Relaxed structures from a DFT study of these cases:
- HfCl4 adsorbed on a full inhibitor layer of acetic acid (bound by AcOH + OH* → C2H3O2* + H2O; 5.4 per nm²), less one molecule per cell, on amorphous Al2O3 with 7.2 OH per nm²
- the reaction O-H* + HfCl4 → O-HfCl3* + HCl at a full inhibitor layer of acetic acid (bound by AcOH + OH* → C2H3O2* + H2O; 5.4 per nm²), less one molecule per cell, on amorphous Al2O3 with 7.2 OH per nm²
- the reaction [C2H3O2]* + HfCl4 → Cl* + [C2H3O2]HfCl3* at a full inhibitor layer of acetic acid (bound by AcOH + OH* → C2H3O2* + H2O; 5.4 per nm²) on amorphous Al2O3 with 7.2 OH per nm²
- HfCl4 adsorbed on a full inhibitor layer of acetic acid (bound by AcOH + OH* → C2H3O2* + H2O; 5.4 per nm²) on amorphous Al2O3 with 7.2 OH per nm²

They can include metastable forms and reference structures, such as a clean host or a free molecule. Learned potentials proposed many of the starting structures, and made any amorphous part.

A slab (Al36C10H24O66), relaxed in r2SCAN+rVV10 with the first 52 atoms held:
136
Lattice="10.3634 0 0 -0.0736 10.699 0 0 0 27.5" pbc="T T F"
H 0.559 4.656 6
H 9.607 0.713 6.199
H 5.632 10.403 6.731
O 0.467 5.129 6.829
O 9.748 10.666 6.761
H 9.216 6.821 7.071
O 5.081 10.394 7.52
H 5.85 3.325 7.611
H 1.074 0.032 7.696
O 8.667 6.339 7.703
O 9.895 2.857 7.856
O 7.309 9.059 7.923
O 7.394 1.112 8.008
O 5.21 2.731 8.013
O 2.407 3.369 8.13
Al 9.449 4.684 8.081
Al 1.776 5.05 8.104
O 2.843 6.349 8.106
Al 8.641 10.293 8.097
O 1.708 0.529 8.281
Al 1.059 2.227 8.485
Al 5.694 1.061 8.626
O 7.882 4.029 8.639
O 9.609 8.793 8.656
Al 8.473 2.212 8.85
Al 5.698 9.097 8.78
Al 8.071 7.672 8.858
O 3.776 9.044 9.201
Al 3.864 3.176 9.336
O 0.419 4.942 9.326
O 9.387 0.712 9.424
Al 3.141 7.388 9.432
O 4.031 1.361 9.509
O 6.329 7.542 9.528
Al 2.936 10.63 9.5
O 5.972 10.427 9.972
Al 6.879 4.149 10.114
O 0.801 2.328 10.245
O 5.134 4.168 10.174
Al 10.305 8.272 10.16
O 1.593 7.613 10.329
O 9.011 7.104 10.36
O 7.605 2.534 10.503
O 2.728 4.054 10.619
Al 0.226 0.58 10.739
O 4.096 6.629 10.674
Al 0.954 4.024 10.781
O 1.936 10.629 10.955
O 7.274 5.504 11.122
Al 5.875 6.843 11.183
O 9.971 9.604 11.252
Al 4.009 4.947 11.604
Al 5.892 10.172 11.639
Al 8.894 5.906 11.676
O 10.04 4.509 11.927
Al 8.074 1.852 12.104
Al 1.974 7.305 12.101
O 6.374 8.491 12.129
O 9.76 1.27 12.288
O 2.431 5.661 12.543
O 4.415 10.592 12.525
O 6.849 0.665 12.575
O 5.27 5.947 12.617
O 0.294 7.473 12.733
Al 2.563 10.403 12.672
O 4.532 3.628 12.796
Al 10.045 9.136 12.921
O 2.875 8.533 13.036
O 2.349 1.438 13.227
O 7.724 3.203 13.208
O 8.565 5.906 13.419
O 0.893 10.186 13.559
Al 3.522 2.575 13.77
Al 6.071 3.456 13.762
Al 9.462 4.286 13.788
Al 0.479 1.181 13.867
Al 6.904 8.55 13.852
O 8.688 8.585 13.93
Al 5.443 0.367 14.029
O 0.189 2.893 14.343
Al 2.104 5.392 14.261
Al 5.078 6.119 14.307
Al 9.658 6.953 14.421
O 5.128 2.033 14.51
O 0.405 5.515 14.59
H 1.532 3.323 14.673
O 2.51 3.713 14.702
O 5.485 7.792 14.652
Al 3.634 8.325 14.692
O 6.687 10.085 14.747
O 3.418 6.42 14.868
O 6.083 4.818 14.969
O 4.02 10.13 14.98
O 9.326 0.914 15.172
H 3.297 10.595 15.442
O 8.691 4.008 15.506
O 0.453 8.007 15.451
O 1.733 0.98 15.731
O 8.323 6.725 15.808
Al 8.025 10.552 15.78
Al 9.584 2.54 15.944
Al 7.517 5.151 16.02
O 2.497 8.47 16.14
C 1.334 8.002 16.344
H 8.272 7.476 16.431
C 1.628 1.636 16.793
O 8.379 9.189 16.905
O 7.096 0.803 16.977
O 0.688 2.474 17.014
O 8.515 2.427 17.507
H 3.508 0.921 17.556
O 6.752 5.099 17.623
C 7.501 1.739 17.743
H 0.116 6.884 17.719
C 1.051 7.439 17.698
C 2.623 1.455 17.897
H 1.878 6.789 17.986
C 8.923 9.54 18.069
O 9.669 10.496 18.171
H 2.891 2.425 18.312
H 1.02 8.26 18.418
H 5.835 2.642 18.645
H 2.133 0.881 18.687
C 7.482 5.331 18.695
O 8.693 5.475 18.659
C 6.682 2.026 18.957
H 8.744 7.648 19.069
C 8.497 8.698 19.233
H 7.41 8.761 19.325
H 6.29 1.101 19.375
H 7.266 2.575 19.69
H 5.815 4.814 19.965
C 6.688 5.462 19.968
H 6.328 6.492 20.033
H 8.968 9.052 20.146
H 7.321 5.265 20.83

A slab (Al36C10H24O66), relaxed in r2SCAN+rVV10 with the first 52 atoms held:
136
Lattice="10.3634 0 0 -0.0736 10.699 0 0 0 27.5" pbc="T T F"
H 0.559 4.656 6
H 9.607 0.713 6.199
H 5.632 10.403 6.731
O 0.467 5.129 6.829
O 9.748 10.666 6.761
H 9.216 6.821 7.071
O 5.081 10.394 7.52
H 5.85 3.325 7.611
H 1.074 0.032 7.696
O 8.667 6.339 7.703
O 9.895 2.857 7.856
O 7.309 9.059 7.923
O 7.394 1.112 8.008
O 5.21 2.731 8.013
O 2.407 3.369 8.13
Al 9.449 4.684 8.081
Al 1.776 5.05 8.104
O 2.843 6.349 8.106
Al 8.641 10.293 8.097
O 1.708 0.529 8.281
Al 1.059 2.227 8.485
Al 5.694 1.061 8.626
O 7.882 4.029 8.639
O 9.609 8.793 8.656
Al 8.473 2.212 8.85
Al 5.698 9.097 8.78
Al 8.071 7.672 8.858
O 3.776 9.044 9.201
Al 3.864 3.176 9.336
O 0.419 4.942 9.326
O 9.387 0.712 9.424
Al 3.141 7.388 9.432
O 4.031 1.361 9.509
O 6.329 7.542 9.528
Al 2.936 10.63 9.5
O 5.972 10.427 9.972
Al 6.879 4.149 10.114
O 0.801 2.328 10.245
O 5.134 4.168 10.174
Al 10.305 8.272 10.16
O 1.593 7.613 10.329
O 9.011 7.104 10.36
O 7.605 2.534 10.503
O 2.728 4.054 10.619
Al 0.226 0.58 10.739
O 4.096 6.629 10.674
Al 0.954 4.024 10.781
O 1.936 10.629 10.955
O 7.274 5.504 11.122
Al 5.875 6.843 11.183
O 9.971 9.604 11.252
Al 4.009 4.947 11.604
Al 5.892 10.172 11.639
Al 8.893 5.905 11.675
O 10.04 4.51 11.927
Al 8.073 1.853 12.104
Al 1.973 7.305 12.101
O 6.374 8.49 12.129
O 9.76 1.27 12.287
O 2.431 5.661 12.543
O 4.415 10.592 12.524
O 6.85 0.666 12.573
O 5.27 5.946 12.617
O 0.295 7.475 12.734
Al 2.563 10.403 12.673
O 4.53 3.629 12.798
Al 10.046 9.137 12.921
O 2.875 8.534 13.034
O 2.348 1.439 13.227
O 7.721 3.203 13.208
O 8.566 5.909 13.418
O 0.893 10.187 13.56
Al 3.521 2.575 13.772
Al 6.069 3.455 13.764
Al 9.466 4.291 13.79
Al 0.478 1.182 13.863
Al 6.904 8.547 13.852
O 8.689 8.588 13.932
Al 5.441 0.367 14.028
O 0.19 2.893 14.343
Al 2.104 5.393 14.261
Al 5.078 6.118 14.307
Al 9.657 6.956 14.423
O 5.127 2.033 14.51
O 0.405 5.516 14.589
H 1.53 3.323 14.673
O 2.508 3.714 14.703
O 5.484 7.791 14.651
Al 3.633 8.324 14.69
O 6.685 10.083 14.742
O 3.418 6.421 14.867
O 6.082 4.818 14.973
O 4.018 10.129 14.979
O 9.329 0.913 15.171
H 3.298 10.594 15.444
O 8.692 4.009 15.504
O 0.451 8.002 15.457
O 1.741 0.984 15.736
O 8.316 6.727 15.804
Al 8.025 10.55 15.772
Al 9.583 2.54 15.944
Al 7.518 5.151 16.022
O 2.497 8.471 16.138
H 8.27 7.475 16.431
C 1.332 8.014 16.351
C 1.629 1.64 16.797
O 8.374 9.189 16.9
O 7.092 0.803 16.964
O 0.685 2.475 17.015
O 8.51 2.425 17.503
H 3.502 0.916 17.572
O 6.772 5.086 17.635
C 7.501 1.73 17.74
H 0.131 6.896 17.739
C 1.04 7.493 17.72
C 2.622 1.464 17.904
H 1.887 6.899 18.063
C 8.877 9.538 18.082
O 9.614 10.498 18.213
H 2.9 2.438 18.304
H 0.944 8.344 18.399
O 8.73 5.473 18.632
H 2.127 0.909 18.705
H 5.876 2.67 18.678
C 7.524 5.301 18.695
C 6.692 2.001 18.964
H 8.735 7.648 19.082
C 8.422 8.684 19.226
H 6.257 1.08 19.345
H 7.33 8.691 19.255
H 7.3 2.494 19.717
H 5.842 4.812 19.965
C 6.77 5.377 19.996
H 6.516 6.425 20.175
H 8.824 9.065 20.161
H 7.406 5.047 20.814

A slab (Al36C10H24O66), relaxed in r2SCAN+rVV10 with the first 52 atoms held:
136
Lattice="10.3634 0 0 -0.0736 10.699 0 0 0 27.5" pbc="T T F"
H 0.559 4.656 6
H 9.607 0.713 6.199
H 5.632 10.403 6.731
O 0.467 5.129 6.829
O 9.748 10.666 6.761
H 9.216 6.821 7.071
O 5.081 10.394 7.52
H 5.85 3.325 7.611
H 1.074 0.032 7.696
O 8.667 6.339 7.703
O 9.895 2.857 7.856
O 7.309 9.059 7.923
O 7.394 1.112 8.008
O 5.21 2.731 8.013
O 2.407 3.369 8.13
Al 9.449 4.684 8.081
Al 1.776 5.05 8.104
O 2.843 6.349 8.106
Al 8.641 10.293 8.097
O 1.708 0.529 8.281
Al 1.059 2.227 8.485
Al 5.694 1.061 8.626
O 7.882 4.029 8.639
O 9.609 8.793 8.656
Al 8.473 2.212 8.85
Al 5.698 9.097 8.78
Al 8.071 7.672 8.858
O 3.776 9.044 9.201
Al 3.864 3.176 9.336
O 0.419 4.942 9.326
O 9.387 0.712 9.424
Al 3.141 7.388 9.432
O 4.031 1.361 9.509
O 6.329 7.542 9.528
Al 2.936 10.63 9.5
O 5.972 10.427 9.972
Al 6.879 4.149 10.114
O 0.801 2.328 10.245
O 5.134 4.168 10.174
Al 10.305 8.272 10.16
O 1.593 7.613 10.329
O 9.011 7.104 10.36
O 7.605 2.534 10.503
O 2.728 4.054 10.619
Al 0.226 0.58 10.739
O 4.096 6.629 10.674
Al 0.954 4.024 10.781
O 1.936 10.629 10.955
O 7.274 5.504 11.122
Al 5.875 6.843 11.183
O 9.971 9.604 11.252
Al 4.009 4.947 11.604
Al 5.871 10.166 11.633
Al 8.895 5.908 11.679
O 10.034 4.518 11.906
Al 8.045 1.865 12.086
Al 1.996 7.294 12.108
O 6.397 8.51 12.125
O 9.717 1.265 12.233
O 4.413 10.609 12.546
O 6.842 0.661 12.559
O 2.446 5.641 12.559
O 5.27 5.945 12.624
O 0.32 7.464 12.732
Al 2.561 10.415 12.703
O 4.511 3.61 12.793
Al 10.062 9.113 12.921
O 2.879 8.557 13.036
O 7.71 3.204 13.185
O 2.345 1.426 13.39
O 8.593 5.913 13.427
O 0.868 10.225 13.538
Al 0.405 1.232 13.729
Al 6.071 3.472 13.748
Al 3.552 2.576 13.836
Al 9.472 4.288 13.781
Al 6.945 8.602 13.85
Al 5.527 0.399 14.006
O 8.722 8.559 13.956
O 0.152 2.898 14.22
Al 2.147 5.37 14.287
Al 5.124 6.14 14.334
Al 9.708 6.927 14.447
O 5.176 2.039 14.515
O 0.451 5.499 14.602
O 5.531 7.829 14.605
Al 3.684 8.33 14.665
O 3.446 6.466 14.843
O 6.797 10.158 14.758
O 2.746 3.78 14.873
O 6.116 4.81 14.944
O 4.119 10.14 14.956
O 9.553 0.894 15.246
O 0.556 8.018 15.407
O 8.713 3.995 15.511
H 2.102 3.438 15.564
Al 8.144 10.612 15.801
Al 9.782 2.616 15.896
O 8.505 6.639 15.91
H 3.927 10.385 15.866
Al 7.516 5.144 16.044
O 2.57 8.537 16.135
C 1.425 8.008 16.31
H 8.259 7.476 16.35
O 1.043 2.882 16.68
O 8.38 9.166 16.851
O 7.329 0.957 16.994
O 5.964 6.44 17.11
O 8.935 2.383 17.565
H 0.194 6.865 17.629
C 1.163 7.355 17.627
O 7.017 4.634 17.734
C 7.88 1.763 17.822
H 1.949 6.618 17.809
C 1.605 3.068 17.869
O 2.49 3.893 18.014
C 6.103 5.534 17.952
C 8.746 9.276 18.12
H 1.218 8.104 18.42
H 8.52 7.175 18.55
O 9.366 10.232 18.546
H 0.733 1.248 18.66
H 4.4 4.771 18.912
H 6.155 2.116 18.995
C 1.125 2.204 19.001
C 8.287 8.143 18.996
C 7.218 1.932 19.146
H 7.198 8.194 19.077
C 5.25 5.413 19.166
H 0.305 2.721 19.502
H 4.859 6.387 19.451
H 7.328 0.995 19.695
H 1.935 2.074 19.716
H 7.67 2.748 19.701
H 5.8 4.953 19.985
H 8.739 8.223 19.98

A slab (Al36C10Cl4H24HfO66), relaxed in r2SCAN+rVV10 with the first 52 atoms held:
141
Lattice="10.3634 0 0 -0.0736 10.699 0 0 0 30" pbc="T T F"
H 0.559 4.656 6
H 9.607 0.713 6.199
H 5.632 10.403 6.731
O 0.467 5.129 6.829
O 9.748 10.666 6.761
H 9.216 6.821 7.071
O 5.081 10.394 7.52
H 5.85 3.325 7.611
H 1.074 0.032 7.696
O 8.667 6.339 7.703
O 9.895 2.857 7.856
O 7.309 9.059 7.923
O 7.394 1.112 8.008
O 5.21 2.731 8.013
O 2.407 3.369 8.13
Al 9.449 4.684 8.081
Al 1.776 5.05 8.104
O 2.843 6.349 8.106
Al 8.641 10.293 8.097
O 1.708 0.529 8.281
Al 1.059 2.227 8.485
Al 5.694 1.061 8.626
O 7.882 4.029 8.639
O 9.609 8.793 8.656
Al 8.473 2.212 8.85
Al 5.698 9.097 8.78
Al 8.071 7.672 8.858
O 3.776 9.044 9.201
Al 3.864 3.176 9.336
O 0.419 4.942 9.326
O 9.387 0.712 9.424
Al 3.141 7.388 9.432
O 4.031 1.361 9.509
O 6.329 7.542 9.528
Al 2.936 10.63 9.5
O 5.972 10.427 9.972
Al 6.879 4.149 10.114
O 0.801 2.328 10.245
O 5.134 4.168 10.174
Al 10.305 8.272 10.16
O 1.593 7.613 10.329
O 9.011 7.104 10.36
O 7.605 2.534 10.503
O 2.728 4.054 10.619
Al 0.226 0.58 10.739
O 4.096 6.629 10.674
Al 0.954 4.024 10.781
O 1.936 10.629 10.955
O 7.274 5.504 11.122
Al 5.875 6.843 11.183
O 9.971 9.604 11.252
Al 4.009 4.947 11.604
Al 5.901 10.158 11.643
Al 8.888 5.908 11.661
O 10.036 4.54 11.899
Al 8.05 1.837 12.105
Al 2.015 7.314 12.116
O 6.436 8.494 12.103
O 9.733 1.275 12.223
O 4.435 10.609 12.54
O 2.46 5.662 12.561
O 5.272 5.964 12.623
O 6.925 0.532 12.685
Al 2.567 10.443 12.695
O 4.523 3.626 12.783
O 0.349 7.516 12.756
Al 10.093 9.161 12.919
O 2.901 8.589 13.037
O 7.709 3.202 13.148
O 2.378 1.454 13.348
O 8.604 5.99 13.402
O 0.889 10.267 13.535
Al 0.428 1.281 13.728
Al 6.088 3.474 13.729
Al 3.565 2.604 13.843
Al 9.509 4.336 13.768
Al 7.019 8.513 13.795
Al 5.449 0.369 14.043
O 8.762 8.651 13.979
O 0.218 2.959 14.196
Al 2.176 5.402 14.299
Al 5.142 6.133 14.338
Al 9.762 6.96 14.428
O 5.204 2.035 14.455
O 0.47 5.532 14.559
O 5.598 7.826 14.579
Al 3.737 8.365 14.65
O 3.475 6.518 14.827
O 2.789 3.821 14.865
O 6.145 4.804 14.91
O 6.769 10.072 14.986
O 9.467 1.029 15.113
O 4.169 10.13 15.087
O 0.716 7.991 15.383
O 8.719 4.06 15.454
H 2.127 3.544 15.584
H 6.262 9.681 15.777
Al 9.83 2.737 15.885
O 8.557 6.694 15.871
Al 8.312 10.664 15.906
Al 7.526 5.197 16.044
O 2.67 8.522 16.23
H 8.389 7.515 16.372
C 1.469 8.023 16.37
Cl 1.405 0.428 16.625
O 0.992 3.374 16.657
O 8.646 9.209 16.883
O 7.462 0.993 17.037
O 6.086 6.304 16.987
Hf 3.558 10.435 17.111
Cl 4.342 1.955 17.429
O 9.067 2.426 17.557
H 0.198 6.902 17.626
Cl 5.605 9.202 17.606
O 2.357 4.733 17.719
C 1.092 7.514 17.7
C 1.529 3.838 17.775
O 7.147 4.598 17.773
C 8.036 1.787 17.869
C 6.204 5.469 17.922
H 1.918 6.937 18.114
C 8.869 9.32 18.204
H 0.933 8.371 18.361
H 8.496 7.19 18.467
O 9.305 10.336 18.696
H 4.356 4.997 18.774
H 1.018 2.132 18.974
C 8.502 8.12 19.03
H 6.429 2.345 19.093
C 1.101 3.215 19.069
C 5.301 5.456 19.093
C 7.43 1.932 19.214
H 0.11 3.589 19.332
Cl 2.908 9.871 19.342
H 5.07 6.48 19.388
H 7.492 8.289 19.41
H 7.326 0.942 19.658
H 8.035 2.579 19.841
H 1.809 3.485 19.849
H 5.724 4.887 19.917
H 9.179 8.048 19.879

A slab (Al36C10Cl3H23HfO66), relaxed in r2SCAN+rVV10 with the first 52 atoms held:
139
Lattice="10.3634 0 0 -0.0736 10.699 0 0 0 30" pbc="T T F"
H 0.559 4.656 6
H 9.607 0.713 6.199
H 5.632 10.403 6.731
O 0.467 5.129 6.829
O 9.748 10.666 6.761
H 9.216 6.821 7.071
O 5.081 10.394 7.52
H 5.85 3.325 7.611
H 1.074 0.032 7.696
O 8.667 6.339 7.703
O 9.895 2.857 7.856
O 7.309 9.059 7.923
O 7.394 1.112 8.008
O 5.21 2.731 8.013
O 2.407 3.369 8.13
Al 9.449 4.684 8.081
Al 1.776 5.05 8.104
O 2.843 6.349 8.106
Al 8.641 10.293 8.097
O 1.708 0.529 8.281
Al 1.059 2.227 8.485
Al 5.694 1.061 8.626
O 7.882 4.029 8.639
O 9.609 8.793 8.656
Al 8.473 2.212 8.85
Al 5.698 9.097 8.78
Al 8.071 7.672 8.858
O 3.776 9.044 9.201
Al 3.864 3.176 9.336
O 0.419 4.942 9.326
O 9.387 0.712 9.424
Al 3.141 7.388 9.432
O 4.031 1.361 9.509
O 6.329 7.542 9.528
Al 2.936 10.63 9.5
O 5.972 10.427 9.972
Al 6.879 4.149 10.114
O 0.801 2.328 10.245
O 5.134 4.168 10.174
Al 10.305 8.272 10.16
O 1.593 7.613 10.329
O 9.011 7.104 10.36
O 7.605 2.534 10.503
O 2.728 4.054 10.619
Al 0.226 0.58 10.739
O 4.096 6.629 10.674
Al 0.954 4.024 10.781
O 1.936 10.629 10.955
O 7.274 5.504 11.122
Al 5.875 6.843 11.183
O 9.971 9.604 11.252
Al 4.009 4.947 11.604
Al 5.879 10.165 11.64
Al 8.893 5.9 11.669
O 10.035 4.518 11.902
Al 8.053 1.856 12.084
Al 2.004 7.293 12.109
O 6.415 8.506 12.12
O 9.726 1.257 12.235
O 6.862 0.645 12.561
O 2.454 5.647 12.566
O 5.266 5.952 12.623
O 4.424 10.585 12.586
O 0.335 7.472 12.74
Al 2.559 10.422 12.698
O 4.52 3.612 12.777
Al 10.069 9.116 12.917
O 2.883 8.57 13.039
O 7.73 3.209 13.167
O 2.364 1.407 13.423
O 8.589 5.918 13.413
O 0.872 10.221 13.553
Al 6.088 3.465 13.727
Al 0.386 1.226 13.753
Al 3.574 2.575 13.831
Al 9.458 4.281 13.777
Al 6.975 8.592 13.843
Al 5.538 0.369 14.044
O 8.751 8.553 13.967
O 0.142 2.894 14.225
Al 2.151 5.379 14.299
Al 5.127 6.128 14.336
Al 9.709 6.915 14.429
O 5.208 2.03 14.461
O 0.449 5.499 14.588
O 5.553 7.822 14.586
Al 3.741 8.336 14.625
O 2.752 3.783 14.84
O 3.45 6.497 14.841
O 6.823 10.133 14.762
O 6.12 4.796 14.921
O 4.175 10.129 15.119
O 9.539 0.902 15.247
O 0.636 7.977 15.411
O 8.688 4.013 15.5
H 2.117 3.469 15.553
Al 8.151 10.6 15.836
Al 9.752 2.643 15.91
O 8.527 6.652 15.898
Al 7.5 5.17 16.045
O 2.604 8.588 16.158
H 8.31 7.495 16.346
C 1.426 8.028 16.354
O 0.955 3.16 16.694
O 8.425 9.16 16.887
O 7.29 0.944 16.973
O 5.985 6.386 17.014
Hf 3.507 10.47 16.958
Cl 4.181 2.001 17.328
Cl 1.351 0.157 17.585
O 8.915 2.335 17.557
O 2.285 4.661 17.609
C 1.368 3.863 17.732
H 0.222 6.911 17.679
C 1.154 7.467 17.693
C 7.859 1.715 17.827
O 7.034 4.634 17.751
C 6.096 5.514 17.908
H 1.975 6.802 17.968
C 8.56 9.225 18.216
H 8.538 7.066 18.444
H 1.107 8.282 18.419
Cl 4.708 9.335 18.607
H 4.259 4.96 18.739
O 8.915 10.229 18.794
H 6.294 2.463 19.001
H 10.034 4.037 19.006
H 7.105 7.918 18.995
C 8.195 7.966 18.952
C 0.686 3.637 19.05
C 5.185 5.441 19.077
C 7.209 1.888 19.151
H 0.588 2.57 19.252
H 4.921 6.445 19.406
H 6.935 0.913 19.548
H 7.869 2.418 19.831
H 1.247 4.136 19.837
H 5.622 4.859 19.885
H 8.592 8.008 19.963

A slab (Al36C10Cl4H24HfO66), relaxed in r2SCAN+rVV10 with the first 52 atoms held:
141
Lattice="10.3634 0 0 -0.0736 10.699 0 0 0 30" pbc="T T F"
H 0.559 4.656 6
H 9.607 0.713 6.199
H 5.632 10.403 6.731
O 0.467 5.129 6.829
O 9.748 10.666 6.761
H 9.216 6.821 7.071
O 5.081 10.394 7.52
H 5.85 3.325 7.611
H 1.074 0.032 7.696
O 8.667 6.339 7.703
O 9.895 2.857 7.856
O 7.309 9.059 7.923
O 7.394 1.112 8.008
O 5.21 2.731 8.013
O 2.407 3.369 8.13
Al 9.449 4.684 8.081
Al 1.776 5.05 8.104
O 2.843 6.349 8.106
Al 8.641 10.293 8.097
O 1.708 0.529 8.281
Al 1.059 2.227 8.485
Al 5.694 1.061 8.626
O 7.882 4.029 8.639
O 9.609 8.793 8.656
Al 8.473 2.212 8.85
Al 5.698 9.097 8.78
Al 8.071 7.672 8.858
O 3.776 9.044 9.201
Al 3.864 3.176 9.336
O 0.419 4.942 9.326
O 9.387 0.712 9.424
Al 3.141 7.388 9.432
O 4.031 1.361 9.509
O 6.329 7.542 9.528
Al 2.936 10.63 9.5
O 5.972 10.427 9.972
Al 6.879 4.149 10.114
O 0.801 2.328 10.245
O 5.134 4.168 10.174
Al 10.305 8.272 10.16
O 1.593 7.613 10.329
O 9.011 7.104 10.36
O 7.605 2.534 10.503
O 2.728 4.054 10.619
Al 0.226 0.58 10.739
O 4.096 6.629 10.674
Al 0.954 4.024 10.781
O 1.936 10.629 10.955
O 7.274 5.504 11.122
Al 5.875 6.843 11.183
O 9.971 9.604 11.252
Al 4.009 4.947 11.604
Al 5.866 10.175 11.637
Al 8.893 5.906 11.673
O 10.034 4.516 11.911
Al 8.041 1.86 12.089
Al 1.996 7.3 12.103
O 6.382 8.508 12.117
O 9.721 1.279 12.236
O 2.436 5.64 12.541
O 6.852 0.647 12.577
O 5.276 5.932 12.616
O 4.411 10.623 12.55
O 0.324 7.47 12.736
Al 2.56 10.418 12.713
O 4.5 3.614 12.811
Al 10.065 9.119 12.923
O 2.882 8.555 13.027
O 7.707 3.203 13.186
O 2.334 1.438 13.393
O 8.585 5.918 13.419
O 0.864 10.237 13.54
Al 0.399 1.244 13.738
Al 3.558 2.561 13.847
Al 6.069 3.463 13.756
Al 9.462 4.298 13.783
Al 6.938 8.589 13.837
O 8.711 8.562 13.933
Al 5.511 0.372 14.043
O 0.147 2.91 14.262
Al 2.136 5.369 14.259
Al 5.121 6.129 14.321
Al 9.688 6.939 14.437
O 5.178 2.03 14.521
O 0.444 5.509 14.594
O 5.529 7.813 14.592
Al 3.691 8.33 14.662
O 3.448 6.439 14.822
O 6.796 10.122 14.777
O 2.729 3.776 14.886
O 6.092 4.797 14.959
O 4.107 10.121 14.961
O 9.516 0.916 15.23
O 0.455 8.053 15.426
H 2.033 3.427 15.492
O 8.675 4.027 15.501
Al 8.146 10.599 15.798
Al 9.683 2.623 15.899
O 8.46 6.662 15.888
H 3.828 10.394 15.856
Al 7.477 5.165 16.064
O 2.517 8.481 16.054
C 1.423 7.864 16.209
H 8.25 7.466 16.386
O 0.905 3.054 16.774
O 8.604 9.254 16.91
O 7.29 0.861 17.008
O 5.971 6.468 17.112
H 0.416 6.306 17.291
H 2.211 6.26 17.295
C 1.327 6.898 17.336
O 8.802 2.39 17.539
H 3.1 4.058 17.557
Cl 3.119 0.374 17.769
C 7.768 1.737 17.814
O 7.087 4.728 17.799
C 1.361 2.868 17.958
C 6.208 5.658 18.03
C 9.379 9.253 17.951
O -0.035 10.05 18.059
H 1.402 7.448 18.279
C 2.517 3.699 18.404
H 8.724 7.312 18.556
O 0.845 2.044 18.741
H 5.988 1.933 18.94
H 2.116 4.558 18.95
C 9.03 8.257 19.007
C 7.065 1.927 19.108
H 3.129 3.127 19.097
C 5.558 5.718 19.368
H 4.753 6.448 19.378
Hf 1.443 0.206 19.609
H 7.405 2.827 19.606
H 5.194 4.729 19.65
H 8.17 8.659 19.551
H 7.289 1.061 19.738
H 9.845 8.114 19.709
H 6.308 5.996 20.112
Cl 2.07 8.708 20.243
Cl 9.828 0.313 20.938
Cl 2.856 1.314 21.145
